Relaxed point defects in GeLi2Br2I2 (R-3m)

Each is one defect in a periodic cell, named by the atoms that it adds and removes. Nearby atoms may have rearranged, and its site needn't be the most stable one. Unless it was free, the lattice is the bulk crystal's, which may come from another functional.

One Br vacancy (Br13Ge7I14Li14, charge +1), relaxed in r2SCAN+rVV10:
48
Lattice="-10.6195 -3.6787 0 -8.4956 7.3574 0 -2.1239 -1.2262 -13.2004" pbc="T T T"
Ge -12.682 -4.873 -13.175
Ge -6.45 -1.199 -13.186
Ge -12.758 2.39 -13.178
I -16.984 0 -11.49
I -12.751 0.012 -11.485
I -8.498 0.007 -11.488
I -14.872 3.681 -11.479
I -10.627 -3.679 -11.44
I -4.245 0.016 -11.433
I -10.615 3.686 -11.432
Br -6.446 -1.286 -8.182
Br -14.838 -1.165 -8.174
Br -10.645 -1.115 -8.181
Br -16.961 2.409 -8.178
Br -8.395 2.422 -8.182
Br -12.799 2.461 -8.18
Li -10.358 -3.491 -7.791
Li -4.528 0.143 -7.795
Li -10.59 3.373 -7.795
Li -8.496 0.003 -7.668
Li -12.759 0.048 -7.638
Li -14.892 3.656 -7.645
Li -6.334 3.679 -7.641
Li -14.827 -1.231 -5.5
Li -10.637 -1.202 -5.505
Li -6.379 -1.248 -5.507
Li -17.016 2.422 -5.504
Li -12.758 2.495 -5.508
Li -8.469 2.451 -5.507
Br -10.706 -3.707 -5.305
Br -4.172 -0.059 -5.307
Br -10.6 3.769 -5.303
Br -12.737 0.041 -5.061
Br -8.495 -0.003 -5.083
Br -14.903 3.669 -5.065
Br -6.347 3.655 -5.063
Li -10.615 6.131 -4.513
I -10.612 -1.243 -1.751
I -6.361 -1.209 -1.751
I -17.008 2.445 -1.745
I -8.505 2.435 -1.742
I -12.734 2.46 -1.729
I -4.26 2.452 -1.744
I -10.61 6.134 -1.724
Ge -12.755 -0.009 -0.013
Ge -8.507 0.021 -0.036
Ge -14.838 3.665 -0.01
Ge -6.354 3.7 -0.013

One I vacancy (Br14Ge7I13Li14, charge +1), loosely relaxed in r2SCAN+rVV10:
48
Lattice="-10.6195 -3.6787 0 -8.4956 7.3574 0 -2.1239 -1.2262 -13.2004" pbc="T T T"
Ge -12.626 -4.853 -13.101
Ge -6.486 -1.167 -13.147
Ge -12.746 2.348 -13.143
I -10.748 -3.74 -11.498
I -8.347 -0.097 -11.497
I -16.98 0.009 -11.482
I -4.232 0.03 -11.467
I -12.725 0.188 -11.509
I -14.885 3.664 -11.459
I -10.589 3.679 -11.451
Br -14.853 -1.209 -8.15
Br -10.622 -1.223 -8.167
Br -8.497 2.442 -8.153
Br -6.364 -1.224 -8.139
Br -17.013 2.462 -8.144
Br -12.741 2.466 -8.134
Br -10.625 6.139 -8.144
Li -8.491 -0.007 -7.653
Li -4.249 0.015 -7.662
Li -14.877 3.679 -7.669
Li -10.613 3.685 -7.661
Li -6.374 3.681 -7.672
Li -10.634 -3.672 -7.638
Li -12.736 0.017 -7.644
Li -10.626 6.131 -5.552
Li -14.861 -1.224 -5.543
Li -10.62 -1.23 -5.542
Li -6.363 -1.229 -5.537
Li -17.005 2.449 -5.538
Li -8.499 2.447 -5.545
Li -12.741 2.463 -5.534
Br -12.736 0.004 -5.053
Br -8.496 -0.008 -5.067
Br -14.878 3.674 -5.059
Br -6.373 3.671 -5.067
Br -10.636 -3.679 -5.036
Br -4.241 0.002 -5.043
Br -10.613 3.688 -5.045
I -10.586 -1.186 -1.745
I -6.422 -1.204 -1.745
I -16.981 2.39 -1.735
I -8.469 2.405 -1.732
I -12.753 2.474 -1.737
I -4.221 2.476 -1.743
Ge -8.499 -0.004 -0.155
Ge -12.816 -0.038 -0.034
Ge -14.787 3.63 -0.018
Ge -6.364 3.784 -0.013

One I vacancy (Br14Ge7I13Li14, charge -1), loosely relaxed in r2SCAN+rVV10:
48
Lattice="-10.6195 -3.6787 0 -8.4956 7.3574 0 -2.1239 -1.2262 -13.2004" pbc="T T T"
Ge -10.614 -1.219 -13.154
Ge -11.06 5.923 -13.157
I -10.531 -3.637 -11.485
I -12.709 -0.091 -11.477
I -8.565 0.026 -11.485
I -4.307 -0.085 -11.409
I -16.994 0.015 -11.438
I -10.705 3.712 -11.386
I -14.776 3.751 -11.446
Br -14.874 -1.255 -8.113
Br -10.61 -1.228 -8.098
Br -6.376 -1.214 -8.078
Br -16.961 2.469 -8.115
Br -12.751 2.458 -8.099
Br -8.529 2.477 -8.094
Br -10.618 6.134 -8.143
Li -10.602 -3.677 -7.734
Li -12.747 -0.012 -7.738
Li -8.504 0.02 -7.7
Li -4.248 -0.01 -7.663
Li -10.642 3.689 -7.659
Li -6.375 3.682 -7.737
Li -14.857 3.697 -7.646
Li -10.61 6.135 -5.565
Li -14.87 -1.234 -5.476
Li -10.621 -1.238 -5.465
Li -12.745 2.441 -5.451
Li -16.987 2.452 -5.475
Li -6.371 -1.22 -5.417
Li -8.506 2.465 -5.436
Br -10.635 -3.703 -5.09
Br -12.749 -0.011 -5.117
Br -8.505 0.006 -5.078
Br -4.209 -0.015 -5.053
Br -14.866 3.674 -5.074
Br -6.368 3.682 -5.118
Br -10.636 3.717 -5.05
I -10.744 -1.274 -1.752
I -6.305 -1.325 -1.766
I -12.74 2.43 -1.765
I -17.047 2.457 -1.756
I -8.434 2.495 -1.77
I -4.263 2.47 -1.77
Ge -15.043 3.674 -0.153
Ge -3.648 -0.336 -0.064
Ge -12.681 0.173 -0.112
Ge -6.283 3.494 -0.13
Ge -10.571 4.431 -0.048

One Li vacancy (Br14Ge7I14Li13, charge -1), relaxed in r2SCAN+rVV10:
48
Lattice="-10.6195 -3.6787 0 -8.4956 7.3574 0 -2.1239 -1.2262 -13.2004" pbc="T T T"
I -10.603 -3.651 -11.507
I -16.99 0 -11.47
I -12.739 -0.005 -11.479
I -8.505 0.009 -11.477
I -4.263 0.02 -11.503
I -14.862 3.699 -11.484
I -10.619 3.665 -11.506
Br -10.616 6.133 -8.425
Br -14.866 -1.262 -8.128
Br -10.617 -1.265 -8.125
Br -6.332 -1.206 -8.121
Br -17.018 2.472 -8.128
Br -12.709 2.472 -8.127
Br -8.529 2.474 -8.122
Li -12.74 -0.002 -7.671
Li -8.493 0 -7.667
Li -14.862 3.682 -7.668
Li -6.373 3.679 -7.67
Li -10.762 -3.764 -7.52
Li -4.096 -0.083 -7.516
Li -10.618 3.853 -7.512
Li -10.612 -1.296 -5.507
Li -6.315 -1.199 -5.502
Li -4.268 2.382 -5.508
Li -17.034 2.497 -5.51
Li -12.675 2.458 -5.509
Li -8.549 2.47 -5.504
Br -12.752 -0.018 -5.08
Br -8.492 -0.009 -5.074
Br -14.852 3.665 -5.078
Br -6.373 3.687 -5.079
Br -10.635 -3.696 -5.028
Br -4.228 -0.016 -5.025
Br -10.618 3.685 -5.022
I -6.383 -1.243 -1.755
I -10.615 6.123 -1.781
I -10.624 -1.221 -1.744
I -16.986 2.438 -1.742
I -12.748 2.446 -1.734
I -4.243 2.442 -1.741
I -8.486 2.452 -1.745
Ge -12.756 0.01 -0.023
Ge -8.49 -0.015 -0.011
Ge -4.213 -0.005 -0.028
Ge -0.027 -0.009 -0.026
Ge -14.869 3.687 -0.014
Ge -10.614 3.704 -0.032
Ge -6.376 3.671 -0.013

One Ge vacancy (Br14Ge6I14Li14, charge -2), loosely relaxed in r2SCAN+rVV10:
48
Lattice="-10.6195 -3.6787 0 -8.4956 7.3574 0 -2.1239 -1.2262 -13.2004" pbc="T T T"
Ge -10.666 -1.357 -13.158
Ge -6.246 -1.2 -13.164
Ge -8.572 2.544 -13.168
I -10.593 -3.626 -11.48
I -12.755 -0.066 -11.453
I -4.279 0.01 -11.508
I -10.601 3.658 -11.51
I -8.476 -0.008 -11.447
I -17.036 0.052 -11.447
I -14.793 3.7 -11.434
Br -14.871 -1.213 -8.107
Br -10.622 -1.214 -8.079
Br -6.376 -1.229 -8.105
Br -16.986 2.458 -8.078
Br -12.748 2.451 -8.099
Br -8.484 2.458 -8.108
Br -10.614 6.139 -8.117
Li -8.495 0.006 -7.753
Li -4.252 0.006 -7.778
Li -10.618 3.679 -7.773
Li -10.614 -3.668 -7.744
Li -12.746 0.003 -7.726
Li -14.864 3.681 -7.727
Li -6.371 3.688 -7.728
Li -14.866 -1.232 -5.479
Li -6.373 -1.226 -5.479
Li -12.742 2.451 -5.456
Li -8.492 2.453 -5.482
Li -10.621 6.125 -5.46
Li -10.619 -1.22 -5.433
Li -16.984 2.449 -5.425
Br -10.621 -3.681 -5.087
Br -12.753 -0.001 -5.099
Br -8.489 0.007 -5.108
Br -4.251 -0.003 -5.126
Br -14.861 3.685 -5.101
Br -10.615 3.671 -5.127
Br -6.367 3.668 -5.098
I -6.428 -1.24 -1.773
I -4.191 2.403 -1.766
I -12.747 2.46 -1.768
I -8.488 2.513 -1.761
I -10.633 -1.205 -1.703
I -16.973 2.439 -1.713
I -10.644 6.098 -1.734
Ge -12.657 -0.088 -0.028
Ge -14.984 3.655 -0.032
Ge -10.573 3.811 -0.036

One Ge vacancy (Br14Ge6I14Li14, charge -1, atomic moments summing to 0.7 μB), relaxed in r2SCAN+rVV10:
48
Lattice="-10.6195 -3.6787 0 -8.4956 7.3574 0 -2.1239 -1.2262 -13.2004" pbc="T T T"
Ge -10.658 -1.366 -13.166
Ge -8.582 2.53 -13.169
Ge -6.274 -1.194 -13.138
I -10.617 -3.647 -11.514
I -8.469 -0.026 -11.458
I -4.286 0.014 -11.507
I -17.075 0.086 -11.464
I -10.623 3.659 -11.511
I -12.706 -0.072 -11.442
I -14.777 3.681 -11.418
Br -14.869 -1.21 -8.122
Br -10.625 -1.218 -8.084
Br -6.375 -1.232 -8.12
Br -12.748 2.446 -8.105
Br -16.992 2.463 -8.087
Br -8.483 2.456 -8.131
Br -10.608 6.138 -8.144
Li -4.25 0.006 -7.758
Li -10.618 3.676 -7.75
Li -10.616 -3.667 -7.699
Li -12.745 0.003 -7.688
Li -8.495 0.003 -7.727
Li -14.865 3.68 -7.697
Li -6.371 3.69 -7.702
Li -14.866 -1.234 -5.504
Li -10.619 -1.219 -5.456
Li -6.372 -1.223 -5.511
Li -12.742 2.454 -5.48
Li -8.493 2.454 -5.519
Li -10.621 6.124 -5.505
Li -16.987 2.451 -5.446
Br -10.628 -3.681 -5.061
Br -12.754 0.002 -5.075
Br -8.489 0.011 -5.101
Br -4.245 -0.006 -5.118
Br -14.862 3.689 -5.088
Br -10.612 3.675 -5.122
Br -6.369 3.666 -5.083
I -6.458 -1.227 -1.79
I -12.761 2.481 -1.752
I -8.531 2.531 -1.768
I -10.615 -1.209 -1.701
I -16.944 2.441 -1.703
I -4.162 2.368 -1.744
I -10.612 6.101 -1.697
Ge -14.959 3.651 -0.067
Ge -12.652 -0.076 -0.032
Ge -10.576 3.821 -0.039

One interstitial Br atom (Br15Ge7I14Li14, charge +1), relaxed in r2SCAN+rVV10:
50
Lattice="-10.6195 -3.6787 0 -8.4956 7.3574 0 -2.1239 -1.2262 -13.2004" pbc="T T T"
Ge -16.98 2.419 -13.144
I -4.546 0.167 -11.585
I -10.523 -3.713 -11.504
I -12.771 -0.058 -11.491
I -16.986 0.049 -11.503
I -8.531 -0.05 -11.504
I -10.596 3.554 -11.505
I -14.859 3.662 -11.495
Br -3.04 -0.698 -9.628
Br -10.621 -1.227 -8.083
Br -6.38 -1.25 -8.085
Br -14.85 -1.143 -8.07
Br -8.329 2.332 -8.079
Br -16.806 2.478 -8.085
Br -12.635 2.454 -8.086
Li -8.481 -0.074 -7.57
Li -12.719 0.015 -7.577
Li -16.954 0.054 -7.576
Li -4.36 0.111 -7.599
Li -14.719 3.692 -7.579
Br -10.019 5.796 -7.642
Li -10.302 -3.581 -7.492
Li -10.457 3.364 -7.469
Li -6.3 -1.237 -5.48
Li -16.844 2.463 -5.461
Li -14.826 -1.215 -5.445
Li -10.591 -1.212 -5.435
Li -12.668 2.425 -5.446
Li -8.342 2.371 -5.426
Br -4.143 -0.025 -5.08
Br -8.435 -0.061 -4.984
Br -12.706 -0.012 -4.99
Br -14.746 3.688 -4.98
Br -6.313 3.71 -4.978
Li -10.466 6.06 -4.98
Br -10.439 -3.64 -4.918
Br -10.504 3.523 -4.904
I -10.63 -1.276 -1.752
I -6.416 -1.245 -1.832
I -12.717 2.441 -1.826
I -4.277 2.415 -1.795
I -10.599 6.079 -1.761
I -17.044 2.439 -1.735
I -8.489 2.387 -1.744
Ge -12.725 0.176 -0.151
Ge -4.431 -0.157 -0.138
Ge -19.011 3.588 -0.104
Ge -8.549 -0.026 -0.017
Ge -10.551 3.64 -0.002
Ge -6.359 3.552 -0.022

One interstitial Br atom (Br15Ge7I14Li14, charge -1), relaxed in r2SCAN+rVV10:
50
Lattice="-10.6195 -3.6787 0 -8.4956 7.3574 0 -2.1239 -1.2262 -13.2004" pbc="T T T"
Ge -11.062 5.859 -12.165
I -17.137 0.061 -11.693
I -4.713 0.464 -11.725
I -8.58 -0.188 -11.628
I -12.973 -0.075 -11.639
I -10.453 3.045 -11.645
I -14.998 3.626 -11.646
I -10.799 -3.728 -11.383
Br -12.124 5.297 -9.92
Br -14.856 -1.361 -8.173
Br -8.509 2.602 -8.229
Br -6.471 -1.172 -8.103
Br -10.558 -1.111 -8.127
Br -12.668 2.344 -8.108
Br -16.802 2.425 -8.148
Li -4.051 -0.216 -7.905
Li -10.645 3.963 -7.895
Li -14.728 3.713 -7.752
Li -6.303 3.651 -7.756
Li -12.775 -0.09 -7.7
Li -8.499 0.175 -7.724
Br -10.105 6.431 -7.622
Li -10.15 -3.447 -7.483
Li -4.245 2.297 -5.55
Li -8.523 2.582 -5.641
Li -6.403 -1.185 -5.532
Li -10.57 -1.1 -5.47
Li -16.811 2.396 -5.493
Li -12.664 2.421 -5.541
Br -4.205 -0.134 -5.151
Br -6.332 3.632 -5.159
Br -14.762 3.71 -5.158
Br -12.78 -0.044 -5.114
Br -8.475 0.16 -5.138
Br -10.613 3.738 -5.129
Li -10.346 6.266 -5.124
Br -10.228 -3.492 -4.887
I -4.227 2.249 -2.101
I -12.949 2.689 -1.974
I -6.59 -1.206 -1.912
I -8.661 2.312 -1.9
I -10.75 -1.342 -1.76
I -17.145 2.322 -1.768
I -10.618 6.073 -1.741
Ge -12.854 0.013 -0.41
Ge -6.386 3.539 -0.313
Ge -4.459 -0.077 -0.246
Ge -15.093 3.613 -0.153
Ge -10.808 3.632 -0.224
Ge -8.73 -0.053 -0.119

One interstitial I atom (Br14Ge7I15Li14, charge +1), loosely relaxed in r2SCAN+rVV10:
50
Lattice="-10.6195 -3.6787 0 -8.4956 7.3574 0 -2.1239 -1.2262 -13.2004" pbc="T T T"
Ge -10.585 -1.16 -13.061
Ge -6.52 -1.103 -13.124
Ge -8.546 2.571 -13.145
Ge -12.597 -4.802 -12.982
Ge -14.947 -1.276 -12.964
Ge -12.828 2.23 -13
Ge -16.998 2.49 -13.047
I -8.365 0.012 -11.374
I -17.012 0.066 -11.36
I -14.908 3.731 -11.41
I -10.784 3.766 -11.42
I -10.515 -3.677 -11.293
I -12.87 -0.05 -11.267
I -4.3 0.015 -11.338
Br -10.588 -1.185 -8.189
Br -16.905 2.418 -8.161
Br -12.749 2.413 -8.195
Br -8.415 2.401 -8.234
Br -10.588 6.145 -8.242
Br -6.344 -1.257 -8.126
Br -14.859 -1.247 -8.115
Li -10.577 3.64 -7.895
Li -10.547 -3.673 -7.819
Li -12.739 -0.025 -7.668
Li -8.451 -0.022 -7.665
Li -4.224 -0.02 -7.712
Li -14.821 3.667 -7.659
Li -6.344 3.664 -7.665
Li -10.54 6.088 -5.702
Li -10.581 -1.231 -5.6
Li -16.898 2.419 -5.575
Li -12.696 2.403 -5.618
Li -8.419 2.396 -5.638
Li -14.852 -1.252 -5.526
Li -6.339 -1.256 -5.53
Br -10.52 -3.698 -5.263
Br -10.534 3.6 -5.334
Br -12.71 -0.043 -5.054
Br -8.463 -0.023 -5.067
Br -4.188 -0.042 -5.118
Br -6.356 3.657 -5.051
Br -14.786 3.649 -5.028
I -11.574 5.018 -2.232
I -1.706 0.08 -2.145
I -6.561 -1.113 -1.617
I -10.531 -1.024 -1.597
I -12.816 2.238 -1.644
I -8.524 2.435 -1.597
I -17.042 2.47 -1.629
I -4.424 2.596 -1.63

One interstitial I atom (Br14Ge7I15Li14, charge -1), loosely relaxed in r2SCAN+rVV10:
50
Lattice="-10.6195 -3.6787 0 -8.4956 7.3574 0 -2.1239 -1.2262 -13.2004" pbc="T T T"
Ge -12.681 2.368 -13.196
Ge -8.442 2.445 -13.14
I -12.687 -0.161 -11.583
I -14.882 3.723 -11.561
I -10.498 -3.659 -11.514
I -8.568 -0.018 -11.498
I -4.302 0.034 -11.489
I -10.612 3.711 -11.476
I -16.885 0.052 -11.422
Br -12.848 2.077 -8.867
Br -1.885 -0.975 -8.734
Br -6.613 -0.995 -8.536
Li -10.879 3.805 -8.494
Li -14.659 3.815 -8.31
Br -14.904 -1.338 -8.068
Br -10.636 -1.204 -8.117
Br -16.86 2.538 -8.063
Li -4.222 -0.212 -8.043
Br -8.663 2.607 -8.048
Li -10.576 -3.664 -7.701
Li -12.792 -0.014 -7.7
Li -8.576 0.112 -7.681
Li -6.39 3.705 -7.712
I -12.628 4.701 -6.607
Li -10.64 -1.226 -5.506
Li -14.837 -1.127 -5.524
Li -8.481 2.411 -5.509
Li -17.087 2.465 -5.517
Br -10.803 -3.737 -5.16
Br -12.72 0.187 -5.156
Li -6.181 -1.363 -5.119
Br -8.41 -0.083 -5.13
Br -6.383 3.693 -5.096
Li -10.828 5.955 -4.878
Li -12.741 2.701 -4.739
Br -4.257 0.31 -4.634
Br -15.208 3.558 -4.499
Br -10.282 3.498 -4.365
I -10.655 -1.284 -1.806
I -6.334 -1.259 -1.746
I -17.092 2.396 -1.658
I -12.689 2.404 -1.712
I -4.28 2.544 -1.711
I -10.603 6.128 -1.65
I -8.362 2.422 -1.637
Ge -10.588 -3.658 -0.004
Ge -12.732 -0.043 -0.013
Ge -8.456 -0.023 -0.048
Ge -4.281 0.046 -0.012
Ge -14.892 3.692 -0.016

One interstitial Li atom (Br14Ge7I14Li15, charge +1), relaxed in r2SCAN+rVV10:
50
Lattice="-10.6195 -3.6787 0 -8.4956 7.3574 0 -2.1239 -1.2262 -13.2004" pbc="T T T"
I -10.639 -3.694 -11.484
I -16.991 0.001 -11.471
I -12.748 0.014 -11.478
I -8.48 -0.001 -11.489
I -4.249 -0.013 -11.458
I -14.857 3.7 -11.466
I -10.64 3.689 -11.458
Li -12.735 4.909 -9.68
Br -6.232 -1.3 -8.169
Br -14.852 -1.154 -8.153
Br -10.62 -1.219 -8.209
Br -17.057 2.451 -8.152
Br -12.741 2.615 -8.174
Br -10.754 6.06 -8.162
Br -8.451 2.407 -8.148
Li -10.692 -3.673 -7.753
Li -8.457 -0.057 -7.754
Li -12.712 0.066 -7.759
Li -6.376 3.689 -7.659
Li -4.248 0.137 -7.573
Li -14.976 3.62 -7.577
Li -10.505 3.621 -7.571
Li -10.62 -1.227 -5.588
Li -14.841 -1.14 -5.523
Li -17.076 2.447 -5.52
Li -8.442 2.378 -5.511
Li -12.739 2.514 -5.454
Li -6.31 -1.266 -5.441
Li -10.683 6.098 -5.429
Br -10.704 -3.675 -5.144
Br -8.454 -0.082 -5.146
Br -12.702 0.067 -5.148
Br -6.377 3.686 -5.058
Br -4.253 0.068 -5.041
Br -14.911 3.641 -5.044
Br -10.569 3.645 -5.041
I -10.632 -1.216 -1.761
I -10.625 6.131 -1.754
I -6.383 -1.245 -1.747
I -12.741 2.428 -1.732
I -8.49 2.446 -1.74
I -16.98 2.451 -1.734
I -4.268 2.474 -1.737
Ge -10.637 -3.651 -0.033
Ge -8.506 0.001 -0.02
Ge -4.267 -0.025 -0.036
Ge -12.734 0.098 -0.034
Ge -14.979 3.643 -0.037
Ge -6.293 3.615 -0.033
Ge -10.582 3.681 -0.031

One interstitial Ge atom (Br14Ge8I14Li14, charge +4), loosely relaxed in r2SCAN+rVV10:
50
Lattice="-10.6195 -3.6787 0 -8.4956 7.3574 0 -2.1239 -1.2262 -13.2004" pbc="T T T"
I -16.933 -0.039 -11.491
I -8.521 0 -11.465
I -12.739 0.077 -11.496
I -14.914 3.665 -11.488
I -10.468 -3.618 -11.209
I -4.349 0.115 -11.227
I -10.667 3.527 -11.199
Ge -10.62 6.134 -11.089
Br -10.599 6.139 -8.573
Br -6.41 -1.26 -8.156
Br -10.636 -1.14 -8.182
Br -16.963 2.419 -8.163
Br -8.439 2.451 -8.154
Br -14.832 -1.192 -8.132
Br -12.778 2.479 -8.13
Li -10.461 -3.56 -7.668
Li -12.75 0.047 -7.566
Li -8.49 0.011 -7.59
Li -4.396 0.077 -7.616
Li -10.599 3.518 -7.593
Li -14.89 3.672 -7.566
Li -6.336 3.673 -7.573
Li -10.632 -1.182 -5.572
Li -16.988 2.415 -5.559
Li -6.397 -1.261 -5.526
Li -14.835 -1.206 -5.515
Li -8.446 2.431 -5.526
Li -12.782 2.467 -5.533
Br -10.634 -3.673 -5.153
Br -4.233 -0.025 -5.09
Br -10.607 3.676 -5.054
Br -12.728 0.026 -4.953
Br -8.498 -0.013 -4.99
Br -14.898 3.662 -4.952
Br -6.355 3.669 -4.97
Li -10.604 6.125 -4.937
I -10.586 -1.349 -1.849
I -12.772 2.418 -1.785
I -8.548 2.389 -1.759
I -17.112 2.462 -1.826
I -10.581 6.207 -1.781
I -6.33 -1.249 -1.741
I -4.311 2.48 -1.742
Ge -10.598 -3.666 -0.596
Ge -8.525 0.154 -0.071
Ge -6.252 3.571 -0.052
Ge -4.437 -0.077 -0.019
Ge -12.828 0.106 -0.046
Ge -10.69 3.553 -0.047
Ge -14.743 3.676 -0.023

One interstitial Ge atom (Br14Ge8I14Li14, charge +2), relaxed in r2SCAN+rVV10:
50
Lattice="-10.6195 -3.6787 0 -8.4956 7.3574 0 -2.1239 -1.2262 -13.2004" pbc="T T T"
I -10.631 -3.692 -11.51
I -16.985 0.015 -11.507
I -12.738 0.017 -11.5
I -8.477 -0.002 -11.504
I -4.247 0.017 -11.44
I -14.891 3.697 -11.448
I -10.614 3.669 -11.435
Ge -12.731 4.906 -9.935
Br -14.873 -1.172 -8.159
Br -10.622 -1.218 -8.237
Br -8.46 2.427 -8.152
Br -17.029 2.454 -8.156
Br -6.264 -1.276 -8.13
Br -12.74 2.568 -8.143
Br -10.719 6.076 -8.136
Li -10.636 -3.653 -7.725
Li -12.728 0.002 -7.729
Li -8.499 -0.021 -7.724
Li -6.381 3.696 -7.641
Li -4.244 0.139 -7.516
Li -14.971 3.624 -7.518
Li -10.503 3.62 -7.516
Li -10.622 -1.226 -5.607
Li -14.861 -1.133 -5.528
Li -17.071 2.445 -5.523
Li -8.436 2.383 -5.511
Li -12.735 2.491 -5.355
Li -6.321 -1.257 -5.318
Li -10.671 6.105 -5.287
Br -10.686 -3.664 -5.134
Br -8.474 -0.072 -5.133
Br -12.71 0.039 -5.134
Br -4.253 0.08 -5.006
Br -14.906 3.637 -5.004
Br -10.569 3.638 -5.007
Br -6.383 3.694 -5.039
I -10.624 -1.244 -1.782
I -6.373 -1.223 -1.773
I -12.714 2.417 -1.784
I -8.504 2.443 -1.764
I -17.007 2.461 -1.784
I -4.279 2.463 -1.779
I -10.629 6.119 -1.784
Ge -10.621 -3.602 -0.128
Ge -4.313 -0.021 -0.113
Ge -15.053 3.632 -0.064
Ge -10.56 3.63 -0.111
Ge -8.507 0.003 -0.021
Ge -12.704 0.16 -0.046
Ge -6.246 3.565 -0.036

One interstitial Ge atom (Br14Ge8I14Li14, charge +3, atomic moments summing to 0.7 μB), loosely relaxed in r2SCAN+rVV10:
50
Lattice="-10.6195 -3.6787 0 -8.4956 7.3574 0 -2.1239 -1.2262 -13.2004" pbc="T T T"
I -16.975 -0.014 -11.51
I -12.773 0.022 -11.511
I -8.527 0.005 -11.499
I -14.878 3.653 -11.5
I -10.396 -3.554 -11.251
I -4.45 0.149 -11.246
I -10.65 3.382 -11.239
Ge -10.624 6.108 -10.967
Br -10.605 6.128 -8.364
Br -10.635 -1.157 -8.159
Br -6.398 -1.25 -8.144
Br -14.832 -1.203 -8.124
Br -16.976 2.425 -8.144
Br -12.769 2.485 -8.116
Br -8.448 2.457 -8.133
Li -10.504 -3.587 -7.661
Li -12.748 0.047 -7.597
Li -8.49 0.011 -7.615
Li -4.354 0.055 -7.622
Li -10.601 3.562 -7.595
Li -14.891 3.675 -7.597
Li -6.335 3.671 -7.6
Li -10.628 -1.186 -5.561
Li -6.393 -1.253 -5.528
Li -14.838 -1.211 -5.517
Li -16.988 2.422 -5.548
Li -8.451 2.437 -5.521
Li -12.773 2.468 -5.524
Br -10.626 -3.668 -5.126
Br -4.237 -0.019 -5.086
Br -10.606 3.675 -5.052
Br -12.731 0.022 -4.994
Br -8.497 -0.01 -5.02
Br -14.893 3.669 -4.993
Br -6.352 3.672 -5.002
Li -10.604 6.128 -4.912
I -10.613 -1.315 -1.866
I -6.328 -1.22 -1.77
I -8.524 2.38 -1.792
I -17.073 2.469 -1.848
I -12.762 2.453 -1.783
I -4.309 2.473 -1.771
I -10.589 6.177 -1.801
Ge -10.602 -3.664 -0.54
Ge -8.496 0.128 -0.08
Ge -6.298 3.572 -0.08
Ge -4.413 -0.035 -0.039
Ge -12.85 0.112 -0.034
Ge -10.672 3.538 -0.009
Ge -14.737 3.694 -0.001

Br in place of one Li atom (Br15Ge7I14Li13, charge -2), relaxed in r2SCAN+rVV10:
49
Lattice="-10.6195 -3.6787 0 -8.4956 7.3574 0 -2.1239 -1.2262 -13.2004" pbc="T T T"
Ge -10.473 -1.272 -13.182
Ge -6.18 -1.291 -13.198
Ge -14.796 -1.233 -13.152
Ge -16.858 2.426 -13.183
Ge -8.383 2.415 -13.141
I -10.495 -3.663 -11.499
I -8.363 -0.047 -11.453
I -4.145 -0.034 -11.462
I -10.507 3.6 -11.474
I -14.679 3.668 -11.465
I -12.555 0.046 -11.449
I -16.849 -0.055 -11.346
Br -10.369 6.001 -8.708
Br -10.81 -1.193 -8.261
Br -16.913 2.683 -8.269
Br -6.326 -1.151 -8.209
Br -14.907 -1.322 -8.015
Br -8.459 2.401 -8.006
Br -12.596 2.583 -7.999
Li -10.731 -3.685 -7.735
Li -3.923 -0.298 -7.685
Li -8.576 -0.09 -7.697
Li -17.061 0.155 -7.721
Li -12.866 0.126 -7.628
Li -14.728 3.792 -7.571
Li -10.575 4.195 -6.905
Li -10.921 -1.341 -5.661
Li -17.139 2.878 -5.683
Br -12.122 5.806 -5.585
Li -6.115 -1.211 -5.498
Li -15.143 -0.957 -5.492
Li -12.628 2.591 -5.384
Li -8.02 1.984 -5.347
Br -10.893 -3.724 -5.236
Br -8.69 -0.557 -5.226
Br -6.524 4.199 -5.212
Br -12.908 0.031 -5.042
Br -14.926 3.63 -5
Br -10.271 2.908 -4.725
Br -5.748 0.978 -4.4
I -10.492 6.12 -1.792
I -6.24 -1.375 -1.697
I -10.519 -1.267 -1.724
I -16.878 2.422 -1.706
I -12.655 2.39 -1.718
I -8.276 2.433 -1.715
I -4.049 2.472 -1.656
Ge -19.015 3.649 -0.039
Ge -10.431 3.63 -0.031

Br in place of one Li atom (Br15Ge7I14Li13, charge -1, atomic moments summing to 0.8 μB), loosely relaxed in r2SCAN+rVV10:
49
Lattice="-10.6195 -3.6787 0 -8.4956 7.3574 0 -2.1239 -1.2262 -13.2004" pbc="T T T"
Ge -10.49 -1.28 -13.178
Ge -6.195 -1.264 -13.183
Ge -14.766 -1.246 -13.157
Ge -21.132 2.415 -13.194
Ge -16.879 2.427 -13.175
Ge -8.378 2.424 -13.153
I -10.488 -3.675 -11.485
I -8.37 -0.045 -11.451
I -4.154 -0.011 -11.454
I -10.502 3.599 -11.479
I -16.876 -0.052 -11.404
I -12.598 0.009 -11.438
I -14.699 3.653 -11.444
Br -10.535 6.044 -8.533
Br -10.689 -1.232 -8.201
Br -16.998 2.546 -8.222
Br -6.315 -1.189 -8.084
Br -8.467 2.41 -8.092
Br -14.834 -1.286 -8.048
Br -12.653 2.567 -8.045
Li -10.771 -3.721 -7.669
Li -8.529 -0.07 -7.676
Li -17 0.063 -7.741
Li -12.746 0.092 -7.679
Li -14.842 3.701 -7.651
Li -4.009 -0.209 -7.505
Li -10.496 3.849 -7.386
Li -17.173 2.671 -5.653
Li -10.768 -1.326 -5.607
Li -14.957 -0.862 -5.57
Li -6.348 -1.309 -5.483
Li -8.291 2.235 -5.491
Li -12.693 2.553 -5.435
Br -10.81 -3.696 -5.162
Br -3.672 -1.376 -5.233
Br -8.652 -0.222 -5.112
Br -12.76 0.063 -5.061
Br -14.977 3.572 -5.059
Br -6.492 3.972 -5.141
Br -10.412 3.325 -4.911
Br -5.322 0.835 -4.611
I -10.515 -1.261 -1.704
I -6.268 -1.332 -1.702
I -16.88 2.426 -1.702
I -12.641 2.404 -1.713
I -8.308 2.401 -1.736
I -10.481 6.118 -1.729
I -4.057 2.497 -1.63
Ge -10.468 3.654 -0.014
